Relaxed structures from a DFT study of one Bi atom on free-standing graphene with a divacancy rebuilt as three pentagons and three heptagons

They can include metastable forms and reference structures, such as a clean host or a free molecule. Learned potentials proposed many of the starting structures, and made any amorphous part.

A slab (BiC70, net moment 1 μB), relaxed in r2SCAN+rVV10:
71
Lattice="14.7285 0 0 -7.3642 12.7552 0 0 0 14" pbc="T T F"
C 6.09 9.151 5.838
C 4.879 9.85 5.839
C 7.192 10.032 5.841
C 5.091 11.245 5.843
C 6.605 11.443 5.815
C 7.335 12.707 5.839
C 3.748 0.701 5.938
C 6.209 0.706 5.929
C 8.697 0.707 5.925
C 11.24 0.717 5.942
C 2.443 1.229 5.927
C 4.962 1.407 5.926
C 7.441 1.41 5.927
C 9.945 1.415 5.936
C -0.158 2.731 5.915
C 2.37 2.666 5.89
C 4.904 2.807 5.907
C 7.386 2.832 5.922
C 9.846 2.843 5.937
C 12.247 2.897 5.949
C 1.123 3.386 5.882
C 3.62 3.434 5.887
C 6.139 3.527 5.907
C -1.268 3.597 5.917
C 8.603 3.552 5.924
C 11.026 3.596 5.933
C 1.163 4.853 5.871
C 3.629 4.868 5.871
C 6.124 4.94 5.89
C -1.264 5.002 5.895
C 8.581 4.979 5.909
C 11.01 5.025 5.912
C 2.4 5.577 5.863
C 4.864 5.603 5.872
C -2.495 5.731 5.899
C -0.023 5.652 5.877
C 7.349 5.674 5.892
C 9.783 5.74 5.906
C 2.419 7.015 5.861
C 4.869 7.021 5.857
C -0.016 7.081 5.876
C 7.341 7.102 5.875
C -2.501 7.15 5.893
C 9.763 7.178 5.898
C 3.645 7.728 5.854
C 6.098 7.749 5.856
C -1.242 7.814 5.888
C 1.215 7.774 5.869
C -3.737 7.887 5.899
C 8.524 7.906 5.884
C -1.227 9.227 5.901
C 1.238 9.202 5.879
C 3.66 9.156 5.853
C -3.748 9.321 5.916
C 8.477 9.374 5.883
C -2.462 9.949 5.921
C 0.02 9.921 5.898
C 2.479 9.909 5.872
C -5 10.093 5.93
C -2.4 11.348 5.936
C 0.078 11.343 5.913
C 2.583 11.336 5.891
C -1.155 12.048 5.927
C 1.334 12.045 5.913
C 3.878 12.029 5.891
C 13.983 1.286 6.031
C 12.443 1.506 5.981
C -4.919 11.529 5.979
C -3.616 12.056 5.957
C -5.88 12.753 6.031
Bi 0.291 0.509 8.185

A slab (BiC70), relaxed in r2SCAN+rVV10:
71
Lattice="14.7285 0 0 -7.3642 12.7552 0 0 0 14" pbc="T T F"
C 1.483 0.02 5.726
C 0.019 0.051 5.739
C 3.743 0.699 5.733
C 6.202 0.706 5.744
C 8.692 0.71 5.75
C 2.422 1.213 5.716
C -0.741 1.304 5.722
C 4.954 1.407 5.73
C 7.436 1.412 5.741
C 9.942 1.417 5.747
C 12.464 1.499 5.742
C -0.176 2.713 5.71
C 2.355 2.658 5.704
C 4.896 2.808 5.711
C 7.38 2.831 5.726
C 9.839 2.843 5.737
C 12.242 2.898 5.734
C 1.109 3.378 5.703
C 3.608 3.433 5.7
C 6.127 3.526 5.71
C -1.282 3.6 5.718
C 8.596 3.551 5.727
C 11.023 3.594 5.734
C 1.153 4.85 5.702
C 3.618 4.864 5.689
C 6.115 4.941 5.696
C -1.275 5.003 5.719
C 8.572 4.98 5.718
C 11.004 5.024 5.728
C 2.388 5.575 5.693
C 4.855 5.603 5.684
C -2.506 5.733 5.728
C -0.032 5.653 5.713
C 7.34 5.674 5.705
C 9.773 5.739 5.724
C 2.409 7.016 5.696
C 4.86 7.023 5.677
C -0.026 7.079 5.722
C 7.332 7.102 5.704
C -2.511 7.155 5.735
C 9.755 7.178 5.728
C 3.635 7.73 5.684
C 6.089 7.749 5.684
C -1.255 7.816 5.737
C 1.205 7.775 5.717
C -3.748 7.892 5.74
C 8.517 7.905 5.725
C -1.239 9.229 5.749
C 1.227 9.203 5.733
C 3.65 9.157 5.699
C 6.084 9.157 5.696
C 8.476 9.371 5.747
C 0.011 9.924 5.748
C 2.468 9.91 5.729
C 4.872 9.857 5.704
C 2.571 11.338 5.748
C 11.241 0.719 5.753
C -3.76 9.328 5.751
C -2.473 9.952 5.756
C 7.19 10.024 5.759
C -5.014 10.104 5.752
C 5.07 11.248 5.768
C 0.067 11.343 5.753
C -2.415 11.352 5.758
C -4.95 11.554 5.751
C 1.323 12.046 5.751
C 3.861 12.036 5.76
C -3.627 12.061 5.753
C -1.168 12.051 5.755
C 6.612 11.47 5.912
Bi 6.64 11.511 8.323

A slab (BiC70, net moment 1 μB), relaxed in r2SCAN+rVV10:
71
Lattice="14.7285 0 0 -7.3642 12.7552 0 0 0 14" pbc="T T F"
C 0.038 0.001 5.843
C 1.497 0.001 5.812
C 3.74 0.699 5.826
C 6.195 0.706 5.843
C 2.425 1.213 5.838
C 4.949 1.408 5.844
C -2.415 11.348 5.839
C -4.939 11.543 5.835
C -1.169 12.049 5.84
C -3.625 12.057 5.824
C 8.679 0.709 5.857
C 11.216 0.72 5.882
C 7.425 1.413 5.856
C 9.925 1.419 5.873
C 12.423 1.502 5.923
C 2.353 2.655 5.892
C 4.889 2.807 5.873
C 7.369 2.834 5.877
C 9.826 2.845 5.89
C 12.228 2.896 5.932
C 1.104 3.38 5.947
C 3.6 3.431 5.895
C 6.121 3.529 5.888
C 8.585 3.554 5.892
C 11.009 3.595 5.914
C 1.147 4.849 5.94
C 3.611 4.866 5.921
C 6.107 4.942 5.917
C -1.282 5.004 5.945
C 8.563 4.981 5.912
C 10.994 5.025 5.92
C -0.04 5.65 5.941
C 2.384 5.576 5.929
C 4.847 5.604 5.928
C -2.512 5.732 5.927
C 7.332 5.675 5.926
C 9.768 5.741 5.918
C 2.403 7.015 5.927
C 4.853 7.023 5.942
C -0.032 7.081 5.921
C 7.325 7.106 5.947
C -2.517 7.152 5.914
C 9.748 7.179 5.92
C 3.629 7.731 5.934
C -1.257 7.814 5.906
C 1.199 7.774 5.915
C -3.753 7.89 5.908
C 8.511 7.907 5.938
C -1.243 9.227 5.88
C 1.221 9.202 5.894
C 3.645 9.161 5.925
C -3.764 9.325 5.885
C 8.468 9.376 5.945
C -2.476 9.949 5.864
C 0.005 9.922 5.873
C 2.462 9.911 5.897
C 4.864 9.86 5.943
C -5.012 10.101 5.886
C 0.061 11.343 5.854
C 2.561 11.337 5.876
C 5.059 11.253 5.928
C 1.315 12.046 5.857
C 3.851 12.036 5.885
C 13.968 1.288 6.036
C -0.18 2.732 5.989
C -1.287 3.597 5.962
C 6.082 7.752 5.956
C 6.077 9.159 5.972
C 7.184 10.024 5.993
C 6.605 11.468 6.038
Bi 6.75 12.749 8.188

A slab (BiC70, net moment 1 μB), relaxed in r2SCAN+rVV10:
71
Lattice="14.7285 0 0 -7.3642 12.7552 0 0 0 14" pbc="T T F"
Bi 6.766 12.742 5.814
C -0.741 1.283 7.966
C -0.161 2.727 8.013
C -1.268 3.592 8.038
C 6.102 7.747 8.049
C 6.097 9.154 8.033
C 7.203 10.019 8.009
C 6.624 11.463 7.964
C 8.699 0.704 8.145
C 11.235 0.715 8.121
C 7.445 1.408 8.145
C 9.945 1.414 8.129
C 12.443 1.497 8.079
C 2.372 2.65 8.111
C 4.908 2.802 8.13
C 7.389 2.829 8.125
C 9.846 2.84 8.11
C 12.248 2.891 8.068
C 1.123 3.375 8.057
C 3.62 3.426 8.11
C 6.141 3.524 8.115
C 8.605 3.549 8.108
C 11.029 3.59 8.085
C 1.166 4.844 8.065
C 3.631 4.861 8.087
C 6.126 4.937 8.088
C -1.262 4.999 8.055
C 8.583 4.976 8.087
C 11.013 5.021 8.076
C -0.02 5.645 8.061
C 2.403 5.571 8.079
C 4.866 5.599 8.079
C -2.492 5.727 8.069
C 7.352 5.67 8.075
C 9.787 5.736 8.079
C 2.423 7.01 8.082
C 4.872 7.018 8.066
C -2.498 7.147 8.081
C -0.013 7.076 8.08
C 7.344 7.101 8.055
C 9.768 7.175 8.074
C 3.649 7.726 8.076
C -1.238 7.809 8.091
C 1.219 7.769 8.091
C -3.734 7.885 8.085
C 8.53 7.902 8.059
C -1.223 9.222 8.116
C 1.24 9.197 8.111
C 3.665 9.156 8.083
C -3.744 9.32 8.108
C 8.488 9.371 8.052
C -2.456 9.944 8.129
C 0.024 9.917 8.127
C 2.482 9.906 8.11
C 4.883 9.855 8.064
C -4.992 10.096 8.108
C 5.079 11.248 8.077
C 0.08 11.338 8.146
C 2.581 11.332 8.129
C 1.334 12.041 8.146
C 3.871 12.031 8.12
C 3.759 0.694 8.171
C 6.214 0.701 8.157
C 2.445 1.208 8.162
C 4.969 1.403 8.156
C -2.396 11.343 8.155
C -4.92 11.538 8.16
C -1.15 12.045 8.157
C -3.605 12.052 8.171
C -7.307 12.751 8.158
C -5.848 12.751 8.186
